Relaxed structures: Fm-3m Ir(100) on Fm-3m Pd(100)

1 cell of Ir(100) on 1 of Pd(100), with [01-1] along [011]; the film is strained by +1.7% and +1.7% in the plane and −1.2% along its normal. The learned potential PET-MAD placed the film on the substrate, for up to three pairs of terminations. DFT then relaxed up to 6 Å on each side of the interface, with the rest of the substrate held and the rest of the film rigid, and the same atoms of each slab alone.

The interface (Ir7Pd6), relaxed in r2SCAN+rVV10:
13
Lattice="2.7557 0 0 0 2.7557 0 0 0 35.84" pbc="T T F"
Pd 1.38 1.379 6.512
Pd 0.001 0 8.431
Pd 1.379 1.379 10.363
Pd 0.002 0.003 12.296
Pd 1.379 1.382 14.234
Pd 0 0.005 16.184
Ir 1.378 1.384 18.09
Ir 0 0.005 19.952
Ir 1.377 1.383 21.852
Ir 2.755 0.006 23.754
Ir 1.378 1.383 25.663
Ir 0.002 0.003 27.571
Ir 1.382 1.379 29.359

The strained slab of Fm-3m Ir(100) alone (Ir7), relaxed in r2SCAN+rVV10:
7
Lattice="2.7557 0 0 0 2.7557 0 0 0 25.6" pbc="T T F"
Ir 1.377 1.386 7.189
Ir 2.754 0.008 8.987
Ir 1.377 1.386 10.889
Ir 2.754 0.009 12.799
Ir 1.377 1.386 14.708
Ir 0.001 0.006 16.615
Ir 1.381 1.382 18.404
